Relaxed surfaces of Ca2Pt8P (P-6m2)

Miller indices refer to the conventional cell with roughly a = 5.4 Å, c = 7.8 Å. A slab's termination, or an adsorbate's site, needn't be the most stable one. Unless it was free, the lattice is the bulk crystal's, which may come from another functional.

A (0001) slab (8 Ca, 4 P and 32 Pt atoms), relaxed in r2SCAN with the first 16 atoms held:
44
Lattice="5.448 0 0 0 9.4363 0 0 0 30.4678" pbc="T T F"
Pt 2.724 0.048 13.605
Pt 1.404 2.335 13.605
Pt 4.044 2.335 13.605
Pt 0 4.766 13.605
Pt 1.32 7.053 13.605
Pt 4.128 7.053 13.605
Ca 0 0 15.234
P 0 3.145 15.234
Ca 2.724 4.718 15.234
P 2.724 7.864 15.234
Pt 2.724 0.048 16.862
Pt 1.404 2.335 16.862
Pt 4.044 2.335 16.862
Pt 0 4.766 16.862
Pt 1.32 7.053 16.862
Pt 4.128 7.053 16.862
P 0 3.191 7.595
Ca 0 9.358 7.849
Pt 1.402 2.284 9.129
Pt 4.046 2.284 9.129
Pt 0 4.829 9.122
Pt 1.355 7.116 9.242
Pt 4.093 7.116 9.242
Pt 2.724 9.411 9.215
Ca 2.724 4.692 11.059
Ca 0 0.015 11.428
Pt 2.724 1.554 11.372
Pt 0 3.192 11.365
Pt 0 6.289 11.394
Pt 2.724 7.849 11.398
Ca 2.724 4.733 19.039
Pt 2.724 1.571 19.074
Pt 0 3.131 19.069
Pt 0 6.272 19.096
Pt 2.724 7.91 19.102
Ca 0 9.41 19.409
Pt 1.369 2.398 21.226
Pt 4.08 2.398 21.226
Pt 2.724 0.111 21.346
Pt 0 4.693 21.252
Pt 1.322 7.002 21.339
Pt 4.126 7.002 21.339
Ca 2.724 4.64 22.619
P 2.724 7.91 22.873

A (0001) slab (4 Ca, 2 P and 16 Pt atoms), relaxed in r2SCAN with the first 11 atoms held:
22
Lattice="5.448 0 0 -2.724 4.7181 0 0 0 28.8393" pbc="T T F"
Ca 0 0 11.372
Pt 2.724 1.573 11.372
Pt 0 3.145 11.372
Pt 2.724 0.048 13.605
Pt 1.404 2.335 13.605
Pt 4.044 2.335 13.605
Ca 0 0 15.234
P 0 3.145 15.234
Pt 2.724 0.048 16.862
Pt 1.404 2.335 16.862
Pt 4.044 2.335 16.862
P 0 3.145 7.513
Ca 0 0 7.734
Pt 2.724 0.056 9.132
Pt 1.41 2.331 9.132
Pt 4.038 2.331 9.132
Pt 2.724 1.573 19.048
Pt 0 3.145 19.045
Ca 0 0 19.533
Pt -1.361 2.36 21.185
Pt 1.361 2.36 21.185
Pt 0 4.717 21.185

A (10-10) slab (6 Ca, 3 P and 24 Pt atoms), relaxed in r2SCAN with the first 11 atoms held:
33
Lattice="5.448 0 0 0 7.7239 0 0 0 27.6017" pbc="T T F"
Pt 0 0 12.228
P 0 3.862 12.228
Pt 1.404 2.233 13.038
Pt 4.044 2.233 13.038
Pt 1.404 5.49 13.038
Pt 4.044 5.49 13.038
Pt 2.724 0 13.801
Pt 2.724 2.233 15.326
Pt 2.724 5.49 15.326
Ca 0 0 15.374
Ca 0 3.862 15.374
P 2.724 3.862 7.379
Pt 2.724 0 8.261
Pt 1.353 2.309 8.325
Pt 4.095 2.309 8.325
Pt 1.353 5.415 8.325
Pt 4.095 5.415 8.325
Pt 0 0 8.758
Pt 0 2.177 10.616
Ca 2.724 3.862 10.59
Pt 0 5.547 10.616
Ca 2.724 0 10.934
Pt 2.724 0 16.816
P 2.724 3.862 16.972
Pt 1.321 2.148 17.744
Pt 4.127 2.148 17.744
Pt 1.321 5.576 17.744
Pt 4.127 5.576 17.744
Pt 0 0 18.868
Ca 2.724 0 19.69
Ca 2.724 3.862 19.947
Pt 0 2.538 19.997
Pt 0 5.186 19.997

A (10-11) slab (6 Ca, 3 P and 24 Pt atoms), relaxed in r2SCAN with the first 11 atoms held:
33
Lattice="5.448 0 0 2.724 9.0509 0 0 0 26.2298" pbc="T T F"
Pt 1.404 0.984 11.536
Pt 4.044 0.984 11.536
Pt 5.448 6.063 11.79
Pt 5.448 3.312 12.009
Ca 2.724 7.428 12.68
Pt 2.724 2.492 13.351
Pt 5.448 8.842 13.488
Pt 4.044 4.796 13.865
Pt 6.852 4.796 13.865
P 5.448 6.608 14.022
Ca 5.448 1.672 14.693
Pt 5.448 0.834 7.567
Pt 1.388 3.325 7.659
Pt 4.06 3.325 7.659
Pt 2.724 5.394 8.533
Ca 2.724 0.833 8.622
Pt 5.448 5.185 9.058
Pt 5.448 2.41 9.667
P 5.448 0.095 9.804
Pt 4.112 7.357 9.825
Pt 6.784 7.357 9.825
Ca 2.724 3.962 10.843
Pt 4.039 7.583 15.596
Pt 6.857 7.583 15.596
Pt 2.724 0.941 15.848
Pt 2.724 3.668 15.833
Ca 5.448 4.947 16.71
Pt 5.448 0.015 17.459
Pt 2.724 6.226 17.485
Pt 1.284 2.337 17.757
Pt 4.164 2.337 17.757
P 2.724 4.088 18.146
Ca 5.448 8.593 18.303

A (10-12) slab (8 Ca, 4 P and 32 Pt atoms), relaxed in r2SCAN with the first 17 atoms held:
44
Lattice="5.448 0 0 0 12.1943 0 0 0 26.1966" pbc="T T F"
Pt 1.32 4.463 10.967
Pt 4.128 4.463 10.967
Pt 0 0.024 11.714
P 2.724 6.121 11.714
Pt 2.724 8.407 11.947
Pt 0 2.693 12.415
Pt 2.724 11.002 12.71
Pt 1.32 6.526 13.487
Pt 4.128 6.526 13.487
Ca 2.724 3.687 13.706
Ca 0 9.785 13.706
Pt 1.404 0.812 13.955
Pt 4.044 0.812 13.955
P 0 2.47 14.702
Pt 2.724 8.568 14.702
Pt 0 4.756 14.936
Pt 2.724 11.236 15.404
Pt 1.392 1.632 7.654
Pt 4.056 1.632 7.654
Ca 2.724 10.976 7.772
Ca 0 4.86 8.048
Pt 1.394 8.06 8.118
Pt 4.054 8.06 8.118
P 0 9.721 8.669
Pt 2.724 3.555 8.758
Pt 0 11.969 8.822
Pt 2.724 6.179 9.305
Pt 0 2.388 9.797
Pt 1.39 10.211 10.502
Pt 4.058 10.211 10.502
Ca 2.724 1.182 10.723
Ca 0 7.358 10.741
Pt 0 7.424 15.605
Pt 1.42 2.889 16.442
Pt 4.028 2.889 16.442
Ca 2.724 6.409 16.693
Ca 0 0.062 16.793
Pt 1.307 9.367 16.997
Pt 4.141 9.367 16.997
Pt 2.724 0.933 17.699
P 2.724 10.944 17.751
Pt 0 4.757 17.876
Pt 0 7.321 18.145
Pt 2.724 4.206 18.332

A (10-11) slab (18 Ca, 9 P and 72 Pt atoms), relaxed in r2SCAN with the first 33 atoms held:
99
Lattice="12.1943 0 0 -1.2413 12.131 0 0 0 26.2298" pbc="T T F"
Pt 1.671 0.383 11.536
Pt 3.44 2.343 11.536
Pt 5.322 4.426 11.536
Pt 7.091 6.386 11.536
Pt 8.973 8.47 11.536
Pt 10.743 10.43 11.536
Pt -0.392 4.024 11.79
Pt 3.259 8.068 11.79
Pt 6.91 12.112 11.79
Pt 6.109 1.824 12.009
Pt 9.76 5.868 12.009
Pt 1.217 9.911 12.009
Ca 10.989 1.088 12.68
Ca 2.446 5.132 12.68
Ca 6.097 9.175 12.68
Pt 3.675 0.352 13.351
Pt 7.326 4.395 13.351
Pt 10.977 8.439 13.351
Pt 1.671 2.162 13.488
Pt 5.322 6.205 13.488
Pt 8.973 10.249 13.488
Pt 8.151 1.872 13.865
Pt 9.921 3.832 13.865
Pt -0.392 5.915 13.865
Pt 1.378 7.875 13.865
Pt 3.259 9.959 13.865
Pt 5.029 11.919 13.865
P 0.012 3.659 14.022
P 3.663 7.703 14.022
P 7.314 11.746 14.022
Ca 4.892 2.923 14.693
Ca 8.543 6.967 14.693
Ca 0 11.01 14.693
Pt 4.275 3.48 7.562
Pt 7.926 7.524 7.562
Pt -0.617 11.568 7.562
Pt 5.19 0.782 7.659
Pt 7.052 2.844 7.659
Pt 8.841 4.826 7.659
Pt 10.703 6.888 7.659
Pt 0.298 8.87 7.659
Pt 2.16 10.932 7.659
Pt 9.483 2.448 8.536
Pt 0.94 6.492 8.536
Pt 4.591 10.535 8.536
Ca 2.447 1.46 8.623
Ca 6.098 5.504 8.623
Ca 9.749 9.548 8.623
Pt 7.504 0.565 9.05
Pt 11.155 4.608 9.05
Pt 2.612 8.652 9.05
Pt 5.443 2.426 9.668
Pt 9.094 6.47 9.668
Pt 0.55 10.513 9.668
Pt 10.009 0.103 9.827
Pt 11.869 2.163 9.827
P 3.725 3.977 9.799
Pt 1.466 4.147 9.827
Pt 3.326 6.207 9.827
P 7.376 8.021 9.799
Pt 5.117 8.191 9.827
Pt 6.977 10.251 9.827
P -1.168 12.065 9.799
Ca 8.42 3.408 10.842
Ca -0.123 7.451 10.842
Ca 3.528 11.495 10.842
Pt 10.224 0.007 15.596
Pt 11.986 1.96 15.596
Pt 1.68 4.051 15.596
Pt 3.443 6.003 15.596
Pt 5.331 8.095 15.596
Pt 7.094 10.047 15.596
Pt 8.199 3.607 15.834
Pt -0.344 7.651 15.834
Pt 3.307 11.695 15.834
Pt 2.523 1.392 15.85
Pt 6.174 5.435 15.85
Pt 9.825 9.479 15.85
Ca 7.323 0.729 16.712
Ca 10.974 4.772 16.712
Ca 2.43 8.816 16.712
Pt 10.099 1.892 17.487
Pt 3.664 4.032 17.457
Pt 1.556 5.935 17.487
Pt 7.315 8.075 17.457
Pt 5.207 9.979 17.487
Pt -1.228 12.119 17.457
Pt 4.527 1.523 17.759
Pt 6.247 3.429 17.759
Pt 8.178 5.567 17.759
Pt 9.898 7.473 17.759
Pt -0.366 9.611 17.759
Pt 1.355 11.516 17.759
P 8.512 3.325 18.146
P -0.031 7.368 18.146
P 3.62 11.412 18.146
Ca 1.487 2.328 18.305
Ca 5.138 6.371 18.305
Ca 8.789 10.415 18.305
